Relaxed surfaces of Ag3Sc2V3O12 (Ia-3d)

Miller indices refer to the conventional cell with roughly a = 12.7 Å. A slab's termination, or an adsorbate's site, needn't be the most stable one. Unless it was free, the lattice is the bulk crystal's, which may come from another functional.

A (100) slab with Ag2Sc4V6O22 beyond the crystal's formula (Ag20O94Sc16V24), relaxed in r2SCAN:
154
Lattice="12.6994 0 0 0 12.6994 0 0 0 29.6498" pbc="T T F"
O 0.43 9.503 7.302
O 6.007 0.092 8.669
O 11.948 0.268 8.672
O 0.64 6.005 8.743
O 6.793 6.685 8.857
V 0.631 9.397 8.864
Ag 7.906 12.009 9.09
O 2.091 8.278 9.326
O 4.031 1.893 9.378
O 8.704 4.748 9.351
O 9.896 11.254 9.441
O 1.509 10.771 9.503
O 11.804 9.126 9.691
V 1.63 6.562 9.846
Ag 1.386 0.308 9.861
V 4.99 0.517 9.89
V 10.904 12.655 9.864
V 7.878 6.155 9.954
Ag 4.774 6.717 9.958
O 9.905 1.385 10.123
O 2.959 5.36 10.07
Sc 9.765 3.358 10.243
Sc 9.759 9.357 10.22
Sc 3.06 3.325 10.289
O 8.997 7.441 10.331
Sc 3.249 9.946 10.299
O 3.975 11.866 10.302
O 1.254 2.558 10.533
O 5.073 9.028 10.465
O 7.698 9.945 10.546
O 11.61 3.911 10.673
O 5.971 1.001 11.273
O 6.885 5.586 11.349
O 0.733 6.823 11.276
O 11.88 12.265 11.27
Ag 6.473 3.266 11.525
V 6.39 9.509 11.504
V 0.08 3.202 11.65
Ag 0.021 9.558 11.743
O 3.715 2.822 12.096
O 8.975 3.669 12.06
O 2.654 9.207 12.076
O 10.129 9.945 12.111
O 5.823 10.825 12.476
O 1.906 0.672 12.597
O 0.819 4.394 12.644
O 4.412 7.015 12.632
O 6.931 8.272 12.591
O 8.342 12.129 12.628
O 12.066 2.01 12.662
O 10.801 5.7 12.745
Sc 6.387 0.046 13.056
Sc 12.641 0.008 13.094
Sc 0.061 6.349 13.127
Sc 6.38 6.343 13.17
Ag 9.5 7.874 13.238
V 3.149 1.634 13.26
Ag 9.467 1.555 13.299
V 9.552 4.723 13.333
V 3.214 8.044 13.28
V 9.524 11.09 13.279
Ag 3.238 4.844 13.414
Ag 3.19 11.182 13.48
O 4.414 0.552 13.73
O 0.6 10.796 13.736
O 6.931 1.946 13.849
O 1.969 7.006 13.831
O 12.12 8.25 13.77
O 5.769 4.417 13.853
O 8.306 5.777 13.89
O 10.771 12.127 13.882
O 10.148 3.671 14.545
O 8.879 10.126 14.526
O 2.58 2.551 14.565
O 3.816 8.989 14.573
Ag 0.005 3.17 14.825
V 0.001 9.528 14.773
Ag 6.328 9.547 14.825
V 6.346 3.174 14.877
O 0.624 0.595 15.085
O 12.203 5.727 15.105
O 5.749 6.995 15.124
O 6.886 12.059 15.076
O 8.869 1.206 15.819
O 3.747 5.104 15.768
O 10.098 7.568 15.759
O 1.229 8.944 15.801
O 11.458 10.105 15.797
O 5.078 2.575 15.913
O 7.624 3.755 15.88
O 2.622 11.46 15.92
Ag 11.031 12.636 16.236
Ag 4.692 12.684 16.17
V 11.152 6.322 16.317
V 1.541 0.026 16.39
V 4.785 6.35 16.371
Ag 1.62 6.408 16.351
Ag 8 6.374 16.412
V 7.83 12.661 16.37
Sc 9.525 3.114 16.523
Sc 9.531 9.495 16.48
Sc 3.167 3.233 16.555
Sc 3.129 9.487 16.593
O 10.174 5.073 16.905
O 11.48 2.356 17.006
O 1.165 3.808 16.988
O 3.745 7.532 17.022
O 8.859 11.462 17.018
O 2.503 1.268 17.053
O 7.603 8.944 17.059
O 5.049 10.052 17.174
O 5.93 5.745 17.539
O 6.667 0.521 17.574
O 12.205 6.9 17.59
O 0.352 12.159 17.554
Ag 6.316 3.154 17.907
V 12.672 3.095 17.999
Ag 12.608 9.401 18.125
V 6.365 9.484 18.145
O 10.288 8.989 18.301
O 9.051 2.441 18.374
O 3.609 3.994 18.38
O 2.174 9.903 18.377
O 11.963 4.265 18.976
O 0.617 1.921 19.117
O 5.929 8.177 19.104
O 6.846 10.801 19.185
O 8.434 6.877 19.319
O 4.008 11.899 19.347
Sc 12.549 0.115 19.361
Sc 6.518 6.116 19.43
Sc 12.516 6.109 19.406
Sc 5.928 12.625 19.351
O 1.789 5.969 19.527
O 10.514 0.216 19.58
V 9.719 7.997 19.696
Ag 9.158 11.1 19.692
V 9.312 1.545 19.804
Ag 2.867 1.789 19.789
V 3.219 4.97 19.786
V 2.657 10.884 19.76
O 6.748 4.071 19.959
O 5.103 1.665 20.146
O 4.62 5.979 20.209
O 7.596 1.084 20.324
O 11.126 7.17 20.299
O 1.282 11.843 20.272
Ag 3.865 7.968 20.559
V 6.477 2.544 20.786
O 9.19 9.081 20.793
O 9.869 2.535 20.907
O 2.907 3.927 20.978
O 3.083 9.868 20.981
O 6.372 2.745 22.348

A (100) slab with Ag2Sc4V8O30 beyond the crystal's formula (Ag20O102Sc16V26), relaxed in r2SCAN:
164
Lattice="12.6994 0 0 0 12.6994 0 0 0 29.6498" pbc="T T F"
O 6.606 2.837 7.136
O 0.318 9.825 7.288
V 6.148 2.526 8.623
O 0.531 6.179 8.631
O 12.206 0.194 8.828
O 5.749 0.839 8.812
O 6.671 6.689 8.775
V 0.615 9.733 8.833
O 4.759 3.512 9.147
O 4.651 11.219 9.164
O 8.975 5.165 9.258
O 1.933 8.477 9.253
Ag 4.786 5.971 9.416
O 1.604 11.112 9.422
O 9.731 11.535 9.438
Ag 7.535 12.281 9.438
Ag 1.352 0.496 9.531
O 3.281 1.086 9.684
O 7.525 2.822 9.714
O 11.818 9.522 9.705
V 7.936 6.407 9.826
V 1.496 6.696 9.766
V 10.904 0.022 9.943
O 2.742 5.407 10.017
O 10.082 1.493 10.099
Sc 3.079 3.287 10.147
Sc 9.469 3.473 10.12
O 8.933 7.817 10.069
O 1.121 2.496 10.239
Sc 9.701 9.629 10.241
Sc 3.379 9.94 10.223
V 4.559 12.572 10.157
O 11.447 3.878 10.618
O 5.139 9.006 10.745
O 7.648 10.186 10.687
O 0.549 6.898 11.181
O 5.85 0.343 11.336
O 7.178 5.847 11.285
O 3.563 11.683 11.3
O 11.689 12.261 11.379
V 12.666 3.159 11.473
Ag 6.99 2.342 11.683
Ag 0.114 9.45 11.745
V 6.46 9.502 11.684
O 2.577 8.922 11.887
O 3.637 2.809 12.002
O 8.947 3.669 12.082
O 10.102 10.011 12.175
O 0.746 4.356 12.424
O 12.009 2.016 12.576
O 4.482 6.914 12.573
O 1.799 0.77 12.66
O 10.762 5.723 12.747
O 7.143 8.242 12.672
O 8.306 12.177 12.793
O 5.862 10.651 12.855
Sc 0.056 6.287 13.051
Sc 6.439 6.317 13.085
V 3.207 7.923 13.13
Sc 12.592 0.051 13.194
Ag 3.327 4.846 13.191
V 3.072 1.715 13.251
Ag 9.574 7.895 13.268
Sc 6.298 12.58 13.3
Ag 9.588 1.563 13.414
V 9.555 4.702 13.358
V 9.509 11.123 13.383
Ag 3.121 11.2 13.492
O 1.961 6.889 13.735
O 0.556 10.811 13.75
O 4.332 0.669 13.799
O 6.894 1.893 13.795
O 5.831 4.399 13.835
O 12.181 8.237 13.786
O 8.315 5.719 13.953
O 10.759 12.147 14.007
O 3.724 9.014 14.356
O 2.49 2.696 14.526
O 10.184 3.653 14.573
O 8.879 10.131 14.605
Ag 12.682 3.193 14.825
Ag 6.464 9.41 14.825
V 0.01 9.526 14.786
V 6.348 3.165 14.864
O 5.743 6.996 15.044
O 0.479 0.685 15.124
O 12.222 5.691 15.077
O 6.861 12.15 15.294
O 3.727 5.116 15.643
O 10.155 7.559 15.697
O 11.475 10.043 15.816
O 8.986 1.213 15.915
O 5.063 2.618 15.901
O 7.638 3.693 15.864
O 1.282 8.98 15.855
O 2.506 11.543 15.85
Ag 4.674 0.054 16.156
Ag 1.612 6.285 16.234
V 11.172 6.32 16.293
V 4.751 6.366 16.267
Sc 3.295 9.576 16.349
V 1.46 0.103 16.398
Ag 7.979 6.301 16.379
Sc 3.124 3.283 16.457
Ag 11.028 12.548 16.46
V 7.951 12.667 16.519
Sc 9.587 3.119 16.598
Sc 9.557 9.436 16.565
O 5.223 10.012 16.796
O 10.152 5.112 16.903
O 3.697 7.568 16.857
O 2.405 1.376 16.99
O 7.632 8.731 16.978
O 1.159 3.865 17.073
O 8.96 11.392 17.077
O 11.518 2.429 17.226
O 5.864 5.773 17.475
O 12.205 6.928 17.569
O 0.366 12.238 17.648
O 6.952 0.598 17.762
Ag 6.425 3.062 17.905
Ag 0.833 8.882 17.967
V 6.372 9.414 17.966
V 0.016 3.208 18.176
O 3.612 4.186 18.271
O 2.829 10.024 18.313
O 4.191 12.311 18.349
O 10.026 8.696 18.365
O 8.976 2.626 18.469
O 6.869 10.736 18.905
O 11.996 4.427 19.032
O 5.688 8.227 18.962
O 0.679 2.054 19.411
Sc 6.245 6.173 19.409
Sc 5.933 12.495 19.426
Sc 12.587 0.096 19.503
Sc 12.401 6.405 19.53
V 3.301 11.315 19.492
O 10.467 0.433 19.633
O 1.681 5.792 19.552
O 8.057 6.941 19.583
V 3.153 4.971 19.708
V 9.467 7.938 19.824
V 9.178 1.679 19.884
O 6.352 4.056 19.945
O 0.352 8.35 19.935
O 2.089 12.593 19.965
Ag 2.679 1.823 20.118
O 4.762 1.571 20.227
O 4.34 6.144 20.212
Ag 3.594 8.341 20.213
Ag 9.904 11.089 20.234
O 7.397 1.241 20.397
O 10.709 6.9 20.393
O 12.363 11.116 20.504
O 4.654 11.223 20.485
V 6.141 2.56 20.817
O 2.981 3.668 20.822
O 2.336 10.125 20.838
O 9.186 9.204 20.876
O 9.695 2.644 21.019
V 0.649 9.727 21.027
O 6.048 2.856 22.362
O 0.338 9.267 22.513

A (100) slab with Ag2Sc4V8O30 beyond the crystal's formula (Ag20O102Sc16V26, net moment 5.7 μB), relaxed in r2SCAN:
164
Lattice="12.6994 0 0 0 12.6994 0 0 0 29.6498" pbc="T T F"
O 6.695 2.879 7.169
O 0.362 9.711 7.3
V 6.201 2.532 8.635
O 12.13 0.148 8.688
O 0.542 6.063 8.677
O 6.618 6.54 8.693
O 5.822 0.848 8.786
V 0.621 9.588 8.85
O 4.578 11.302 9.115
O 4.812 3.541 9.17
O 8.99 5.157 9.284
O 1.964 8.345 9.256
Ag 4.806 5.852 9.392
O 9.737 11.501 9.441
Ag 7.547 12.244 9.416
Ag 1.325 0.452 9.451
O 1.583 10.942 9.464
O 3.318 1.13 9.701
O 11.792 9.401 9.704
O 7.566 2.804 9.754
V 7.906 6.371 9.791
V 1.51 6.62 9.792
V 10.94 0.004 9.875
O 2.806 5.363 10.048
O 8.828 7.819 9.976
O 10.131 1.493 10.057
Sc 9.54 3.451 10.119
V 4.545 12.641 10.139
Sc 3.095 3.231 10.191
Sc 9.707 9.613 10.208
Sc 3.371 9.983 10.212
O 1.129 2.599 10.385
O 11.45 3.927 10.694
O 5.138 9.015 10.706
O 7.641 10.19 10.674
O 7.119 5.86 11.246
O 0.571 6.857 11.206
O 3.643 11.697 11.322
O 11.792 12.256 11.3
O 5.853 0.485 11.354
V 12.671 3.206 11.56
Ag 7.069 2.322 11.697
Ag 0.087 9.516 11.741
V 6.45 9.505 11.661
O 2.564 8.966 11.898
O 3.674 2.819 12.045
O 8.892 3.665 12.053
O 10.079 10.011 12.146
O 11.997 2.006 12.612
O 0.709 4.391 12.578
O 4.434 6.916 12.571
O 1.827 0.773 12.683
O 10.705 5.773 12.739
O 7.119 8.24 12.659
O 5.863 10.66 12.829
O 8.295 12.186 12.782
Sc 12.602 0.058 13.129
Sc 0.012 6.323 13.07
Sc 6.379 6.339 13.078
V 3.177 7.954 13.134
V 3.096 1.719 13.282
V 9.502 4.735 13.325
Ag 3.239 4.859 13.257
Ag 9.53 7.934 13.309
Sc 6.281 12.584 13.293
V 9.493 11.125 13.358
Ag 9.644 1.574 13.477
Ag 3.072 11.224 13.471
O 4.349 0.667 13.846
O 6.902 1.909 13.775
O 5.797 4.405 13.82
O 1.923 6.939 13.758
O 12.136 8.268 13.8
O 0.55 10.804 13.751
O 8.261 5.741 13.924
O 10.761 12.138 13.949
O 3.721 9.025 14.361
O 2.515 2.703 14.547
O 10.13 3.713 14.547
O 8.875 10.144 14.604
V 6.333 3.183 14.849
Ag 12.682 3.191 14.825
Ag 6.439 9.436 14.825
V 12.691 9.541 14.801
O 5.73 6.999 15.046
O 0.472 0.66 15.102
O 12.162 5.745 15.103
O 6.85 12.153 15.289
O 3.736 5.113 15.7
O 10.133 7.613 15.726
O 11.469 10.077 15.83
O 2.508 11.526 15.803
O 8.936 1.252 15.892
O 5.07 2.625 15.899
O 7.606 3.738 15.85
O 1.266 8.973 15.875
Ag 4.65 0.103 16.179
Ag 1.601 6.23 16.172
Ag 7.94 6.343 16.341
V 4.749 6.381 16.292
V 11.139 6.373 16.325
V 1.456 0.079 16.367
Sc 3.291 9.593 16.357
Ag 11.015 12.635 16.393
Sc 3.117 3.272 16.52
V 7.92 12.697 16.516
Sc 9.551 3.163 16.58
Sc 9.535 9.496 16.572
O 5.214 10.012 16.821
O 10.102 5.169 16.911
O 3.688 7.58 16.868
O 2.402 1.347 16.966
O 1.168 3.877 17.038
O 7.634 8.755 16.99
O 11.483 2.466 17.071
O 8.958 11.44 17.078
O 5.863 5.795 17.504
O 12.21 6.983 17.597
O 0.356 12.2 17.605
O 6.909 0.612 17.752
Ag 6.356 3.086 17.909
Ag 0.853 8.805 17.953
V 6.369 9.425 17.989
V 12.668 3.204 18.09
O 3.618 4.082 18.349
O 2.689 10.021 18.296
O 4.177 12.232 18.328
O 9.019 2.604 18.445
O 10.014 8.755 18.404
O 6.859 10.736 18.944
O 11.947 4.425 18.956
O 5.685 8.233 18.975
O 0.576 2.046 19.265
Sc 6.261 6.167 19.442
Sc 5.892 12.503 19.437
Sc 12.644 0.08 19.458
Sc 12.423 6.334 19.531
V 3.234 11.329 19.51
O 10.512 0.369 19.602
O 1.681 5.742 19.594
O 8.055 7.046 19.674
V 3.171 4.934 19.774
V 9.256 1.664 19.858
O 6.474 4.082 19.945
V 9.503 7.968 19.859
O 0.372 8.307 19.896
O 2.045 12.557 19.949
O 4.932 1.592 20.186
Ag 2.723 1.849 20.2
O 4.373 6.137 20.208
Ag 3.631 8.328 20.233
Ag 10.022 11.068 20.258
O 7.53 1.211 20.394
O 10.717 6.884 20.366
O 12.334 11.062 20.479
O 4.573 11.296 20.534
V 6.287 2.554 20.799
O 2.327 10.052 20.864
O 9.812 2.633 20.973
O 3.029 3.744 20.962
O 9.334 9.257 20.957
V 0.643 9.673 21.014
O 6.164 2.813 22.35
O 0.296 9.18 22.481

A (100) slab with Ag2Sc4V4O18 beyond the crystal's formula (Ag20O90Sc16V22), relaxed in r2SCAN:
148
Lattice="12.6994 0 0 0 12.6994 0 0 0 26.9028" pbc="T T F"
O 3.121 3.581 7.328
O 9.638 9.125 7.296
O 2.945 10.004 7.265
O 9.336 2.783 7.517
Ag 2.335 8.018 7.763
O 4.8 11.991 7.911
O 11.153 0.694 7.979
Ag 2.682 1.626 7.99
O 1.69 5.907 8.035
O 7.791 7.126 7.953
Ag 9.272 11.105 8.003
Ag 9.829 4.714 8.259
V 9.243 7.977 8.42
V 3.332 11.168 8.367
O 8.321 0.302 8.507
V 9.693 1.494 8.497
V 2.988 4.79 8.455
O 1.957 12.376 8.503
O 4.463 5.703 8.568
O 10.548 6.759 8.575
O 11.853 4.313 8.819
Sc 6.304 0.156 8.864
Sc 6.389 6.132 8.93
Sc 12.548 6.15 8.94
Sc 12.65 12.483 8.902
O 5.773 2.016 9.157
O 7.173 4.345 9.213
O 12.002 10.674 9.194
O 0.41 8.19 9.26
O 3.591 10.378 9.835
O 2.574 3.991 9.937
O 8.985 8.799 9.886
O 9.95 2.142 10.034
V 6.41 3.187 10.228
Ag 0.22 3.209 10.259
V 12.606 9.449 10.258
O 12.318 0.604 10.688
O 6.773 6.807 10.743
O 5.911 12.24 10.69
O 0.447 5.813 10.854
O 5.168 3.925 11.153
O 1.179 10.13 11.2
O 3.797 1.35 11.273
O 7.538 2.476 11.309
O 8.936 5.073 11.32
O 2.557 7.64 11.26
O 11.404 8.835 11.331
O 10.143 11.515 11.273
Sc 9.445 9.508 11.749
Sc 3.189 9.6 11.708
Sc 9.51 3.117 11.843
Sc 3.232 3.314 11.775
V 11.165 0.016 11.911
Ag 1.66 0.111 11.903
V 4.772 0.084 11.896
V 7.908 6.292 11.957
Ag 11.069 6.348 12.02
V 1.591 6.442 11.987
Ag 4.746 6.553 12.043
Ag 7.96 12.577 11.982
O 1.252 2.742 12.352
O 5.059 8.994 12.405
O 7.6 10.103 12.449
O 3.701 11.532 12.419
O 11.411 3.756 12.502
O 2.676 5.203 12.539
O 8.924 7.577 12.483
O 10.159 1.226 12.591
O 12.189 12.084 13.122
O 5.73 0.643 13.172
O 6.934 5.705 13.224
O 0.61 7.051 13.249
Ag 0.009 9.531 13.425
V 6.32 9.531 13.443
V 0.017 3.237 13.483
Ag 6.347 3.209 13.466
O 3.832 2.671 13.742
O 8.88 3.781 13.746
O 2.57 8.991 13.714
O 10.19 10.163 13.683
O 2.008 0.627 14.307
O 5.753 10.803 14.449
O 8.313 12.152 14.376
O 12.255 1.945 14.507
O 0.542 4.487 14.543
O 10.722 5.905 14.453
O 4.361 6.926 14.481
O 6.858 8.259 14.468
Ag 9.303 7.966 14.926
Ag 3.312 11.161 14.863
V 9.599 11.153 14.926
V 3.218 1.648 14.96
Ag 9.623 1.601 15.015
V 9.48 4.808 14.984
Ag 3.115 4.864 14.957
V 3.132 8.023 14.997
Sc 6.406 12.643 15.14
Sc 0.104 12.695 15.071
Sc 6.299 6.383 15.202
Sc 12.603 6.42 15.181
O 7.083 1.904 15.528
O 10.83 12.19 15.55
O 4.419 0.65 15.612
O 0.702 10.726 15.57
O 5.758 4.371 15.686
O 8.261 5.777 15.678
O 1.879 7.065 15.659
O 11.951 8.367 15.741
O 10.15 3.723 16.123
O 9.057 10.04 16.139
O 2.628 2.791 16.205
O 3.681 9.137 16.219
V 6.471 3.098 16.613
V 12.688 9.605 16.664
O 1.079 0.41 16.886
Ag 0.418 3.032 16.891
O 7.099 12.211 17.005
O 5.514 6.776 17.062
O 12.171 5.898 17.172
O 7.726 3.611 17.599
O 5.27 2.471 17.691
O 1.162 8.97 17.73
O 11.532 10.379 17.672
Ag 1.488 5.622 17.855
Sc 3.469 3.095 18.012
Sc 9.776 3.085 18.011
Sc 9.724 9.628 17.953
Sc 3.028 9.457 18.052
O 11.582 2.365 18.161
O 10.028 7.685 18.187
O 9.129 1.07 18.334
O 3.51 5.106 18.341
V 1.724 0.142 18.434
O 2.904 11.467 18.441
V 11.03 6.289 18.524
V 4.71 6.484 18.518
V 7.908 12.477 18.483
Ag 11.177 0.321 18.67
O 2.535 1.603 18.93
O 9.961 4.917 18.879
O 3.885 7.94 18.981
O 8.747 11.024 18.958
Ag 4.797 12.396 18.951
Ag 7.87 5.544 19.151
O 0.428 12.513 19.405
O 6.753 0.17 19.605
O 5.86 6.07 19.624
O 11.924 6.589 19.806

A (100) slab with Ag2Sc4V4O18 beyond the crystal's formula (Ag20O90Sc16V22, net moment 2 μB), relaxed in r2SCAN:
148
Lattice="12.6994 0 0 0 12.6994 0 0 0 26.9028" pbc="T T F"
O 3.125 3.584 7.317
O 9.696 9.048 7.3
O 2.971 10.008 7.252
O 9.334 2.784 7.536
Ag 2.368 8.02 7.731
O 4.833 11.978 7.913
O 11.175 0.71 7.993
Ag 2.681 1.638 7.99
O 1.722 5.932 8.033
O 7.827 7.093 7.957
Ag 9.861 4.706 8.277
V 3.01 4.795 8.446
V 9.267 7.956 8.436
Ag 9.613 11.058 8.426
V 3.361 11.164 8.361
V 9.704 1.499 8.518
O 1.986 12.377 8.496
O 8.358 0.306 8.567
O 4.495 5.699 8.552
O 11.916 4.323 8.671
O 10.562 6.729 8.666
Sc 6.335 0.153 8.868
Sc 6.41 6.115 8.927
Sc 12.588 6.151 8.944
Sc 12.687 12.493 8.888
O 5.776 2.004 9.161
O 7.182 4.327 9.229
O 0.418 8.208 9.244
O 11.995 10.691 9.174
O 3.605 10.367 9.828
O 2.604 4.014 9.924
O 8.979 8.862 9.873
O 9.995 2.172 10.048
Ag 12.677 2.956 10.146
V 6.414 3.168 10.238
V 12.61 9.456 10.246
O 12.338 0.601 10.684
O 6.779 6.799 10.747
O 5.91 12.236 10.688
O 0.442 5.808 10.857
O 5.177 3.902 11.171
O 1.182 10.141 11.18
O 10.147 11.51 11.243
O 3.789 1.344 11.265
O 7.548 2.445 11.31
O 8.926 5.055 11.335
O 2.544 7.639 11.26
O 11.41 8.842 11.316
Sc 3.192 9.594 11.698
Sc 3.2 3.316 11.751
Sc 9.438 9.493 11.752
V 11.168 0.004 11.904
Ag 1.673 0.125 11.908
V 4.766 0.082 11.888
Sc 9.498 3.106 11.864
V 7.904 6.283 11.964
Ag 11.065 6.32 12.004
V 1.582 6.435 11.985
Ag 4.741 6.541 12.043
Ag 7.955 12.572 11.973
O 1.246 2.75 12.365
O 5.058 8.985 12.408
O 3.702 11.523 12.412
O 11.403 3.747 12.494
O 2.678 5.205 12.54
O 8.93 7.568 12.477
O 7.598 10.098 12.451
O 10.163 1.205 12.59
O 12.188 12.065 13.11
O 5.721 0.641 13.167
O 6.929 5.704 13.235
O 0.598 7.047 13.249
Ag 0.008 9.519 13.418
V 6.318 9.527 13.445
V 0.011 3.237 13.477
Ag 6.314 3.223 13.465
O 3.826 2.663 13.731
O 2.562 8.991 13.707
O 10.187 10.173 13.673
O 8.873 3.767 13.767
O 2.005 0.615 14.305
O 5.753 10.801 14.449
O 8.308 12.162 14.365
O 12.246 1.937 14.496
O 10.707 5.901 14.457
O 4.354 6.929 14.488
O 6.861 8.256 14.47
O 0.527 4.487 14.553
Ag 3.099 4.863 14.946
Ag 9.306 7.966 14.923
Ag 3.31 11.163 14.852
V 9.592 11.161 14.916
V 3.215 1.647 14.951
Ag 9.616 1.603 15.021
V 9.474 4.803 14.998
V 3.123 8.028 14.995
Sc 6.397 12.65 15.126
Sc 0.102 12.696 15.058
Sc 6.29 6.387 15.209
Sc 12.596 6.42 15.175
O 7.066 1.913 15.53
O 10.824 12.195 15.541
O 4.418 0.651 15.61
O 0.694 10.727 15.57
O 5.744 4.376 15.701
O 8.254 5.769 15.689
O 1.869 7.073 15.657
O 11.941 8.369 15.737
O 10.155 3.723 16.143
O 9.049 10.047 16.127
O 2.622 2.789 16.19
O 3.667 9.147 16.215
V 6.453 3.099 16.621
V 12.678 9.606 16.66
Ag 0.355 3.07 16.844
O 1.051 0.426 16.88
O 7.111 12.219 16.993
O 5.516 6.791 17.068
O 12.159 5.9 17.173
O 7.709 3.606 17.614
O 5.249 2.469 17.694
O 1.152 8.973 17.729
O 11.522 10.381 17.667
Ag 1.483 5.643 17.852
Sc 9.713 9.634 17.941
Sc 3.448 3.11 17.995
Sc 9.746 3.105 18.024
Sc 3.014 9.475 18.045
O 11.573 2.394 18.23
O 10.011 7.69 18.169
O 9.148 1.076 18.328
O 3.505 5.121 18.333
V 1.7 0.162 18.424
O 2.881 11.491 18.429
V 11.016 6.3 18.52
V 4.701 6.501 18.518
V 7.91 12.485 18.471
Ag 11.169 0.357 18.684
O 2.51 1.622 18.918
O 9.944 4.931 18.886
Ag 4.782 12.439 18.917
O 3.872 7.958 18.974
O 8.743 11.034 18.953
Ag 7.854 5.563 19.164
O 0.402 12.535 19.401
O 6.749 0.185 19.582
O 5.843 6.089 19.633
O 11.905 6.614 19.802

A (100) slab with Sc4V6O22 beyond the crystal's formula (Ag18O94Sc16V24, net moment 1.9 μB), relaxed in r2SCAN:
152
Lattice="12.6994 0 0 0 12.6994 0 0 0 29.6498" pbc="T T F"
O 0.225 9.05 7.326
O 12.198 0.17 8.619
O 6.921 6.49 8.654
O 0.126 5.966 8.826
V 0.55 9.071 8.87
O 5.378 12.106 8.937
Ag 1.618 0.199 9.147
O 8.862 4.695 9.299
O 1.986 7.962 9.315
O 1.435 10.479 9.337
O 10.167 11.17 9.379
O 3.551 1.397 9.453
Ag 10.927 6.556 9.57
O 2.563 5.027 9.825
V 7.883 6.063 9.833
V 1.407 6.302 9.824
V 11.109 12.546 9.803
O 11.773 8.786 9.878
V 4.619 0.115 10.138
O 10.099 1.255 10.062
O 9.062 7.43 10.134
Sc 9.574 9.491 10.23
Sc 2.884 3.076 10.259
Sc 9.705 3.176 10.256
Sc 3.155 9.682 10.323
O 5.031 9.055 10.611
O 7.638 9.962 10.579
O 1.062 2.523 10.676
O 11.465 3.935 10.704
O 3.593 11.581 10.881
O 6.873 5.551 11.208
O 12.045 12.12 11.248
O 5.782 0.819 11.286
O 0.754 6.567 11.349
Ag 6.336 3.175 11.551
V 6.36 9.51 11.575
V 12.588 3.169 11.73
Ag 12.61 9.828 11.687
O 3.707 2.814 12.044
O 8.901 3.638 12.032
O 2.396 8.952 12.012
O 10.065 9.955 12.117
O 11.836 1.912 12.628
O 10.696 5.822 12.637
O 4.298 6.927 12.644
O 6.93 8.207 12.567
O 1.892 0.733 12.712
O 5.862 10.785 12.653
O 8.322 12.162 12.723
O 0.576 4.304 12.827
Sc 6.264 6.308 13.013
Sc 12.648 0.006 13.086
Sc 6.355 0.05 13.104
V 9.476 4.789 13.233
Sc 12.651 6.325 13.232
Ag 9.447 1.568 13.28
V 3.156 1.686 13.301
V 3.074 7.939 13.266
V 9.497 11.091 13.328
Ag 3.254 11.17 13.346
Ag 3.173 4.821 13.397
Ag 9.357 7.964 13.463
O 0.587 10.759 13.699
O 4.402 0.632 13.831
O 6.934 1.974 13.827
O 5.741 4.4 13.822
O 8.21 5.794 13.795
O 12.085 8.273 13.764
O 1.87 6.896 13.927
O 10.787 12.08 13.868
O 10.105 3.828 14.485
O 3.678 8.999 14.458
O 2.582 2.661 14.571
O 8.878 10.145 14.605
Ag 0.055 3.12 14.825
V 12.683 9.527 14.784
Ag 6.297 9.577 14.825
V 6.347 3.191 14.866
O 5.729 6.996 15.045
O 0.514 0.593 15.079
O 12.046 5.769 15.165
O 6.876 12.197 15.192
O 8.978 1.305 15.722
O 3.794 5.087 15.782
O 1.201 8.94 15.823
O 11.474 10.133 15.828
O 2.543 11.472 15.819
O 7.601 3.789 15.886
O 10.08 7.664 15.855
O 5.115 2.588 15.951
Ag 7.91 6.517 16.187
V 1.489 0.019 16.349
Ag 11.053 0.002 16.253
V 4.783 6.378 16.322
Ag 4.704 12.62 16.304
V 7.936 0.1 16.384
Sc 9.55 3.223 16.417
Ag 1.607 6.427 16.37
V 11.086 6.399 16.417
Sc 3.125 9.52 16.546
Sc 3.169 3.226 16.563
Sc 9.567 9.61 16.637
O 11.571 2.598 16.822
O 2.442 1.283 16.938
O 3.712 7.553 16.927
O 1.263 4.038 17.022
O 10.052 5.178 17.012
O 5.089 10.013 16.996
O 8.947 11.577 17.006
O 7.668 8.944 17.083
O 5.919 5.809 17.533
O 6.923 0.779 17.638
O 12.237 6.974 17.618
O 0.361 12.167 17.606
V 0.006 3.286 17.92
Ag 6.046 3.264 17.962
Ag 0 9.538 18.099
V 6.364 9.515 18.075
O 9.307 2.421 18.301
O 3.754 3.829 18.402
O 10.323 9.001 18.442
O 2.356 10.092 18.363
O 4.293 12.281 18.769
O 11.94 4.409 18.945
O 0.652 2.113 18.974
O 6.82 10.844 19.039
O 5.912 8.236 19.071
Sc 6.193 0.02 19.327
Sc 0.099 0.29 19.391
Sc 12.698 6.17 19.394
Sc 6.383 6.3 19.42
O 8.445 6.812 19.516
V 3.06 11.256 19.512
O 1.92 5.776 19.588
O 10.847 0.612 19.825
V 9.572 1.767 19.826
O 7.088 4.101 19.772
V 3.329 4.765 19.847
V 9.812 7.992 19.816
Ag 9.318 4.947 20.08
O 1.778 12.323 20.197
O 7.913 1.189 20.335
O 5.396 1.74 20.313
O 4.704 5.707 20.271
O 11.18 7.013 20.351
Ag 2.975 1.557 20.503
O 3.768 10.496 20.713
V 6.803 2.625 20.779
O 9.908 3.049 20.824
O 3.005 3.676 21.031
O 9.384 8.954 20.996
O 6.825 2.95 22.324
